Relaxed structures: BiTeI on MoSi2N4

In the stack, the two sheets are strained by up to about 3% to share a cell.

The stack (Bi3I3Mo7N28Si14Te3), relaxed in r2SCAN+rVV10:
58
Lattice="7.597 0 0 -3.7985 6.5792 0 0 0 28.253" pbc="T T F"
N 1.628 0.313 6.993
N 6.512 1.253 6.993
N 3.798 2.193 6.993
N 1.085 3.133 6.992
N -1.628 4.073 6.992
N 3.256 5.013 6.993
N 0.543 5.952 6.992
Si 3.256 0.626 7.496
Si 0.543 1.566 7.496
Si 5.427 2.507 7.496
Si 2.713 3.446 7.496
Si 0 4.386 7.495
Si -2.713 5.326 7.495
Si 2.171 6.266 7.495
N 3.256 0.627 9.228
N 0.543 1.567 9.228
N 5.426 2.506 9.228
N 2.713 3.446 9.228
N 0 4.386 9.227
N -2.713 5.326 9.228
N 2.17 6.266 9.228
Mo 0 0 10.479
Mo 4.884 0.94 10.48
Mo 2.171 1.88 10.48
Mo -0.543 2.82 10.479
Mo 4.341 3.76 10.479
Mo 1.628 4.699 10.479
Mo -1.085 5.639 10.479
N 3.256 0.627 11.731
N 0.543 1.567 11.73
N 5.426 2.507 11.731
N 2.713 3.446 11.73
N 0 4.386 11.731
N -2.713 5.326 11.73
N 2.171 6.266 11.729
Si 3.256 0.627 13.464
Si 0.542 1.567 13.463
Si 5.426 2.507 13.463
Si 2.713 3.446 13.463
Si 0 4.386 13.464
Si -2.713 5.326 13.462
Si 2.17 6.266 13.462
N 1.627 0.313 13.961
N 6.511 1.252 13.961
N 3.799 2.193 13.966
N 1.085 3.133 13.965
N -1.628 4.074 13.964
N 3.256 5.013 13.958
N 0.543 5.952 13.963
I 2.843 0.17 17.47
I -0.956 2.365 17.47
I 2.841 4.555 17.472
Bi 0.31 0.17 19.545
Bi 4.108 2.363 19.544
Bi 0.31 4.556 19.543
Te 5.375 0.17 21.245
Te 1.576 2.363 21.245
Te -2.223 4.557 21.245
